Relaxed crystal structures

K2SiS3 (C2/m), relaxed in HSE06:
{"group": "C2/m", "cell": {"a": 13.125, "b": 6.714, "c": 9.391, "beta": 125.7}, "sites": [["K", "4i", 0.084, 0, 0.3702], ["K", "4i", 0.3151, 0, 0.1896], ["Si", "4i", 0.3819, 0, 0.8204], ["S", "4g", 0, 0.2599, 0], ["S", "4i", 0.2079, 0, 0.779], ["S", "4i", 0.3836, 0, 0.601]]}

K2SiS3 (P-1), relaxed in HSE06:
{"group": "P-1", "cell": {"a": 7.23, "b": 6.694, "c": 9.412, "alpha": 88.99, "beta": 122.5, "gamma": 114.73}, "sites": [["K", "2i", 0.1699, 0.091, 0.3727], ["K", "2i", 0.6323, 0.3323, 0.1895], ["Si", "2i", 0.7649, 0.3718, 0.8213], ["S", "2i", 0.0431, 0.2809, 0.0185], ["S", "2i", 0.4199, 0.1851, 0.7812], ["S", "2i", 0.7685, 0.3747, 0.6025]]}

Li2SnSiS4 (I-42m), relaxed in HSE06:
{"group": "I-42m", "cell": {"a": 6.457, "c": 7.584}, "sites": [["Li", "4d", 0, 0.5, 0.25], ["Sn", "2a", 0, 0, 0], ["Si", "2b", 0, 0, 0.5], ["S", "8i", 0.1907, 0.1907, 0.3392]]}

Cs2SiS3 (C2/m), relaxed in HSE06:
{"group": "C2/m", "cell": {"a": 13.948, "b": 7.227, "c": 10.147, "beta": 126.06}, "sites": [["Cs", "4i", 0.0809, 0, 0.3618], ["Cs", "4i", 0.3026, 0, 0.1846], ["Si", "4i", 0.3884, 0, 0.8287], ["S", "4g", 0, 0.2774, 0], ["S", "4i", 0.2216, 0, 0.7813], ["S", "4i", 0.3907, 0, 0.6261]]}

KGa2PS6 (P1), relaxed in HSE06:
{"group": "P1", "cell": {"a": 6.236, "b": 6.27, "c": 6.592, "alpha": 98.55, "beta": 105.77, "gamma": 97.16}, "sites": [["K", "1a", 0, 0, 0], ["Ga", "1a", 0.5252, 0.3716, 0.8225], ["Ga", "1a", 0.7588, 0.5149, 0.4202], ["P", "1a", 0.3438, 0.8039, 0.5551], ["S", "1a", 0.0873, 0.5995, 0.3148], ["S", "1a", 0.2326, 0.0995, 0.5824], ["S", "1a", 0.3969, 0.7079, 0.8453], ["S", "1a", 0.5549, 0.2585, 0.135], ["S", "1a", 0.624, 0.8459, 0.4522], ["S", "1a", 0.8498, 0.4211, 0.7428]]}

CaAg2SiS4 (I222), relaxed in HSE06:
{"group": "I222", "cell": {"a": 6.81, "b": 7.112, "c": 7.106}, "sites": [["Ag", "4g", 0, 0.2784, 0], ["Ca", "2b", 0.5, 0, 0], ["Si", "2c", 0, 0, 0.5], ["S", "8k", 0.1794, 0.1743, 0.3273]]}

KGaSi2S6 (P1), relaxed in HSE06:
{"group": "P1", "cell": {"a": 6.177, "b": 6.392, "c": 6.345, "alpha": 101.93, "beta": 101.02, "gamma": 97.83}, "sites": [["K", "1a", 0, 0, 0], ["Ga", "1a", 0.5235, 0.3926, 0.7901], ["Si", "1a", 0.7864, 0.5377, 0.3822], ["Si", "1a", 0.3619, 0.8085, 0.5388], ["S", "1a", 0.0992, 0.5926, 0.278], ["S", "1a", 0.2513, 0.1103, 0.5687], ["S", "1a", 0.41, 0.7214, 0.8434], ["S", "1a", 0.5866, 0.2861, 0.1175], ["S", "1a", 0.6639, 0.8392, 0.4171], ["S", "1a", 0.8508, 0.436, 0.6787]]}
